Relaxed structures: Ag4Cd2SiGeS8

Biaxial strain was applied to Ag4Cd2SiGeS8 in the (001) plane. Positive strain is tensile. Indices refer to the conventional cell of the ordered crystal (Pm). The atoms and the rest of the lattice relaxed, so that the only stress is the imposed one.

Ag4Cd2SiGeS8 (Pm), relaxed in HSE06 (VASP):
{"group": "Pm", "cell": {"a": 6.634, "b": 7.766, "c": 7.1, "beta": 90.17}, "sites": [["Ag", "2c", 0.0019, 0.2478, 0.1717], ["Ag", "2c", 0.5044, 0.2616, 0.8298], ["Cd", "1a", 0.5176, 0, 0.3586], ["Cd", "1b", 0.0196, 0.5, 0.6377], ["Ge", "1a", 0.0156, 0, 0.6728], ["S", "1a", 0.1312, 0, 0.3806], ["S", "1a", 0.6813, 0, 0.6806], ["S", "1b", 0.1974, 0.5, 0.323], ["S", "1b", 0.6336, 0.5, 0.6061], ["S", "2c", 0.1225, 0.2319, 0.8286], ["S", "2c", 0.62, 0.277, 0.1769], ["Si", "1b", 0.5182, 0.5, 0.3266]]}

Ag4Cd2SiGeS8 (Pm), -2% biaxial strain in the (001) plane, relaxed in HSE06 (VASP):
{"group": "Pm", "cell": {"a": 6.501, "b": 7.61, "c": 7.26, "beta": 90.17}, "sites": [["Ag", "2c", 0.0059, 0.2425, 0.1676], ["Ag", "2c", 0.509, 0.2677, 0.8336], ["Cd", "1a", 0.521, 0, 0.3618], ["Cd", "1b", 0.0231, 0.5, 0.6348], ["Ge", "1a", 0.0148, 0, 0.6759], ["S", "1a", 0.1298, 0, 0.3898], ["S", "1a", 0.675, 0, 0.68], ["S", "1b", 0.1912, 0.5, 0.3238], ["S", "1b", 0.6329, 0.5, 0.5969], ["S", "2c", 0.1206, 0.2343, 0.8317], ["S", "2c", 0.6179, 0.2745, 0.1738], ["Si", "1b", 0.5173, 0.5, 0.3235]]}

Ag4Cd2SiGeS8 (Pm), -2% biaxial strain in the (001) plane, relaxed in PBEsol (VASP):
{"group": "Pm", "cell": {"a": 6.432, "b": 7.539, "c": 7.105, "beta": 90.12}, "sites": [["Ag", "2c", 0.0028, 0.2403, 0.1734], ["Ag", "2c", 0.5055, 0.2713, 0.8277], ["Cd", "1a", 0.5243, 0, 0.36], ["Cd", "1b", 0.0263, 0.5, 0.638], ["Ge", "1a", 0.015, 0, 0.6787], ["S", "1a", 0.1318, 0, 0.3845], ["S", "1a", 0.6696, 0, 0.6858], ["S", "1b", 0.1867, 0.5, 0.3191], ["S", "1b", 0.6353, 0.5, 0.6005], ["S", "2c", 0.1237, 0.2366, 0.8403], ["S", "2c", 0.6207, 0.272, 0.1654], ["Si", "1b", 0.5178, 0.5, 0.3199]]}

Ag4Cd2SiGeS8 (Pm), -2% biaxial strain in the (001) plane, relaxed in r2SCAN (VASP):
{"group": "Pm", "cell": {"a": 6.5, "b": 7.566, "c": 7.234, "beta": 90.19}, "sites": [["Ag", "2c", 0.0036, 0.2377, 0.1697], ["Ag", "2c", 0.5073, 0.275, 0.8309], ["Cd", "1a", 0.523, 0, 0.3636], ["Cd", "1b", 0.0262, 0.5, 0.634], ["Ge", "1a", 0.014, 0, 0.6793], ["S", "1a", 0.1312, 0, 0.3919], ["S", "1a", 0.6732, 0, 0.6847], ["S", "1b", 0.1906, 0.5, 0.3204], ["S", "1b", 0.6358, 0.5, 0.5935], ["S", "2c", 0.1216, 0.2359, 0.8364], ["S", "2c", 0.6181, 0.2728, 0.1694], ["Si", "1b", 0.517, 0.5, 0.3197]]}

Ag4Cd2SiGeS8 (Pm), -1% biaxial strain in the (001) plane, relaxed in HSE06 (VASP):
{"group": "Pm", "cell": {"a": 6.567, "b": 7.688, "c": 7.18, "beta": 90.16}, "sites": [["Ag", "2c", 0.0038, 0.2451, 0.1697], ["Ag", "2c", 0.5066, 0.2645, 0.8317], ["Cd", "1a", 0.5196, 0, 0.36], ["Cd", "1b", 0.0212, 0.5, 0.6364], ["Ge", "1a", 0.0153, 0, 0.6743], ["S", "1a", 0.1308, 0, 0.3852], ["S", "1a", 0.6783, 0, 0.6801], ["S", "1b", 0.1943, 0.5, 0.3235], ["S", "1b", 0.6331, 0.5, 0.6015], ["S", "2c", 0.1216, 0.2331, 0.8303], ["S", "2c", 0.619, 0.2758, 0.1752], ["Si", "1b", 0.5177, 0.5, 0.3251]]}

Ag4Cd2SiGeS8 (Pm), -1% biaxial strain in the (001) plane, relaxed in PBEsol (VASP):
{"group": "Pm", "cell": {"a": 6.498, "b": 7.616, "c": 7.02, "beta": 90.12}, "sites": [["Ag", "2c", 0.0011, 0.2445, 0.1747], ["Ag", "2c", 0.5032, 0.2658, 0.8268], ["Cd", "1a", 0.5215, 0, 0.3582], ["Cd", "1b", 0.0229, 0.5, 0.639], ["Ge", "1a", 0.0159, 0, 0.6762], ["S", "1a", 0.1318, 0, 0.3783], ["S", "1a", 0.6733, 0, 0.6857], ["S", "1b", 0.1902, 0.5, 0.3187], ["S", "1b", 0.6343, 0.5, 0.6069], ["S", "2c", 0.1251, 0.2354, 0.8379], ["S", "2c", 0.6225, 0.2734, 0.1678], ["Si", "1b", 0.5185, 0.5, 0.3225]]}

Ag4Cd2SiGeS8 (Pm), -1% biaxial strain in the (001) plane, relaxed in r2SCAN (VASP):
{"group": "Pm", "cell": {"a": 6.566, "b": 7.643, "c": 7.148, "beta": 90.18}, "sites": [["Ag", "2c", 0.0014, 0.2423, 0.1718], ["Ag", "2c", 0.5044, 0.2694, 0.8292], ["Cd", "1a", 0.5209, 0, 0.3612], ["Cd", "1b", 0.0235, 0.5, 0.6358], ["Ge", "1a", 0.0148, 0, 0.6771], ["S", "1a", 0.1318, 0, 0.3862], ["S", "1a", 0.677, 0, 0.6841], ["S", "1b", 0.1943, 0.5, 0.3206], ["S", "1b", 0.6356, 0.5, 0.5994], ["S", "2c", 0.1227, 0.2345, 0.8346], ["S", "2c", 0.6197, 0.2743, 0.1712], ["Si", "1b", 0.518, 0.5, 0.322]]}

Ag4Cd2SiGeS8 (Pm), +1% biaxial strain in the (001) plane, relaxed in HSE06 (VASP):
{"group": "Pm", "cell": {"a": 6.7, "b": 7.843, "c": 7.024, "beta": 90.18}, "sites": [["Ag", "2c", 0.0001, 0.2498, 0.1736], ["Ag", "2c", 0.5025, 0.2592, 0.828], ["Cd", "1a", 0.516, 0, 0.3576], ["Cd", "1b", 0.018, 0.5, 0.6386], ["Ge", "1a", 0.0159, 0, 0.6715], ["S", "1a", 0.1318, 0, 0.3762], ["S", "1a", 0.6842, 0, 0.6814], ["S", "1b", 0.2002, 0.5, 0.3221], ["S", "1b", 0.6339, 0.5, 0.6105], ["S", "2c", 0.1233, 0.2308, 0.8269], ["S", "2c", 0.6209, 0.2781, 0.1786], ["Si", "1b", 0.5185, 0.5, 0.328]]}

Ag4Cd2SiGeS8 (Pm), +1% biaxial strain in the (001) plane, relaxed in PBEsol (VASP):
{"group": "Pm", "cell": {"a": 6.629, "b": 7.77, "c": 6.852, "beta": 90.16}, "sites": [["Ag", "2c", 0.4993, 0.2586, 0.8241], ["Ag", "2c", 0.9979, 0.2504, 0.1778], ["Cd", "1a", 0.5165, 0, 0.3563], ["Cd", "1b", 0.0179, 0.5, 0.6398], ["Ge", "1a", 0.0167, 0, 0.6726], ["S", "1a", 0.1319, 0, 0.3673], ["S", "1a", 0.6795, 0, 0.6879], ["S", "1b", 0.1964, 0.5, 0.3159], ["S", "1b", 0.6335, 0.5, 0.6184], ["S", "2c", 0.1276, 0.2336, 0.8333], ["S", "2c", 0.6253, 0.2755, 0.1725], ["Si", "1b", 0.5195, 0.5, 0.3263]]}

Ag4Cd2SiGeS8 (Pm), +1% biaxial strain in the (001) plane, relaxed in r2SCAN (VASP):
{"group": "Pm", "cell": {"a": 6.699, "b": 7.798, "c": 6.977, "beta": 90.19}, "sites": [["Ag", "2c", 0.4993, 0.2606, 0.8253], ["Ag", "2c", 0.9973, 0.2495, 0.1763], ["Cd", "1a", 0.5169, 0, 0.3578], ["Cd", "1b", 0.0189, 0.5, 0.6385], ["Ge", "1a", 0.0163, 0, 0.673], ["S", "1a", 0.1328, 0, 0.375], ["S", "1a", 0.6839, 0, 0.6845], ["S", "1b", 0.201, 0.5, 0.3198], ["S", "1b", 0.6353, 0.5, 0.6107], ["S", "2c", 0.1249, 0.2321, 0.8309], ["S", "2c", 0.6223, 0.2769, 0.1749], ["Si", "1b", 0.5194, 0.5, 0.3261]]}

Ag4Cd2SiGeS8 (Pm), +2% biaxial strain in the (001) plane, relaxed in HSE06 (VASP):
{"group": "Pm", "cell": {"a": 6.766, "b": 7.92, "c": 6.946, "beta": 90.19}, "sites": [["Ag", "2c", 0.5006, 0.2571, 0.8263], ["Ag", "2c", 0.9984, 0.2516, 0.1754], ["Cd", "1a", 0.5144, 0, 0.357], ["Cd", "1b", 0.0165, 0.5, 0.6391], ["Ge", "1a", 0.0162, 0, 0.6701], ["S", "1a", 0.1323, 0, 0.3717], ["S", "1a", 0.6869, 0, 0.6824], ["S", "1b", 0.203, 0.5, 0.321], ["S", "1b", 0.6341, 0.5, 0.615], ["S", "2c", 0.1241, 0.2299, 0.825], ["S", "2c", 0.6218, 0.2791, 0.1804], ["Si", "1b", 0.5189, 0.5, 0.3294]]}

Ag4Cd2SiGeS8 (Pm), +2% biaxial strain in the (001) plane, relaxed in PBEsol (VASP):
{"group": "Pm", "cell": {"a": 6.695, "b": 7.847, "c": 6.771, "beta": 90.18}, "sites": [["Ag", "2c", 0.4975, 0.2558, 0.8228], ["Ag", "2c", 0.9964, 0.2529, 0.1793], ["Cd", "1a", 0.5141, 0, 0.356], ["Cd", "1b", 0.0158, 0.5, 0.6399], ["Ge", "1a", 0.0169, 0, 0.671], ["S", "1a", 0.1318, 0, 0.362], ["S", "1a", 0.6822, 0, 0.6896], ["S", "1b", 0.1994, 0.5, 0.3142], ["S", "1b", 0.6334, 0.5, 0.6237], ["S", "2c", 0.1287, 0.2328, 0.8309], ["S", "2c", 0.6266, 0.2764, 0.1749], ["Si", "1b", 0.5201, 0.5, 0.328]]}

Ag4Cd2SiGeS8 (Pm), +2% biaxial strain in the (001) plane, relaxed in r2SCAN (VASP):
{"group": "Pm", "cell": {"a": 6.765, "b": 7.875, "c": 6.893, "beta": 90.2}, "sites": [["Ag", "2c", 0.497, 0.2574, 0.8234], ["Ag", "2c", 0.9953, 0.2523, 0.1784], ["Cd", "1a", 0.5151, 0, 0.3568], ["Cd", "1b", 0.0171, 0.5, 0.6391], ["Ge", "1a", 0.0169, 0, 0.6711], ["S", "1a", 0.1333, 0, 0.3696], ["S", "1a", 0.687, 0, 0.6854], ["S", "1b", 0.2041, 0.5, 0.3187], ["S", "1b", 0.6353, 0.5, 0.6161], ["S", "2c", 0.1259, 0.2311, 0.829], ["S", "2c", 0.6234, 0.278, 0.1768], ["Si", "1b", 0.5201, 0.5, 0.3279]]}

Ag4Cd2SiGeS8 (Pm), +2% biaxial strain in the (001) plane, other dimensions held, relaxed in HSE06 (VASP):
{"group": "Pm", "cell": {"a": 6.766, "b": 7.92, "c": 7.101, "beta": 90.17}, "sites": [["Ag", "2c", 0.001, 0.2503, 0.1727], ["Ag", "2c", 0.503, 0.2584, 0.8288], ["Cd", "1a", 0.5154, 0, 0.3589], ["Cd", "1b", 0.0176, 0.5, 0.6377], ["Ge", "1a", 0.0158, 0, 0.6704], ["S", "1a", 0.1314, 0, 0.3771], ["S", "1a", 0.6855, 0, 0.68], ["S", "1b", 0.2015, 0.5, 0.3235], ["S", "1b", 0.6333, 0.5, 0.6097], ["S", "2c", 0.1225, 0.23, 0.8246], ["S", "2c", 0.6202, 0.2791, 0.1808], ["Si", "1b", 0.5184, 0.5, 0.329]]}

Ag4Cd2SiGeS8 (Pm), +2% biaxial strain in the (001) plane, other dimensions held, relaxed in PBEsol (VASP):
{"group": "Pm", "cell": {"a": 6.695, "b": 7.847, "c": 6.935, "beta": 90.14}, "sites": [["Ag", "2c", 0.5003, 0.2577, 0.8254], ["Ag", "2c", 0.9994, 0.2507, 0.1764], ["Cd", "1a", 0.5155, 0, 0.357], ["Cd", "1b", 0.0171, 0.5, 0.6394], ["Ge", "1a", 0.0163, 0, 0.672], ["S", "1a", 0.1306, 0, 0.3683], ["S", "1a", 0.68, 0, 0.6864], ["S", "1b", 0.1971, 0.5, 0.3174], ["S", "1b", 0.6322, 0.5, 0.6175], ["S", "2c", 0.1273, 0.2329, 0.8314], ["S", "2c", 0.6252, 0.2765, 0.1744], ["Si", "1b", 0.5192, 0.5, 0.3271]]}

Ag4Cd2SiGeS8 (Pm), +2% biaxial strain in the (001) plane, other dimensions held, relaxed in r2SCAN (VASP):
{"group": "Pm", "cell": {"a": 6.765, "b": 7.875, "c": 7.062, "beta": 90.19}, "sites": [["Ag", "2c", 0.5005, 0.2597, 0.827], ["Ag", "2c", 0.9988, 0.25, 0.1743], ["Cd", "1a", 0.5158, 0, 0.3588], ["Cd", "1b", 0.018, 0.5, 0.6377], ["Ge", "1a", 0.016, 0, 0.6718], ["S", "1a", 0.1317, 0, 0.3757], ["S", "1a", 0.6848, 0, 0.6829], ["S", "1b", 0.2019, 0.5, 0.3213], ["S", "1b", 0.6341, 0.5, 0.6102], ["S", "2c", 0.1244, 0.2313, 0.8284], ["S", "2c", 0.6218, 0.2779, 0.1774], ["Si", "1b", 0.5191, 0.5, 0.3274]]}
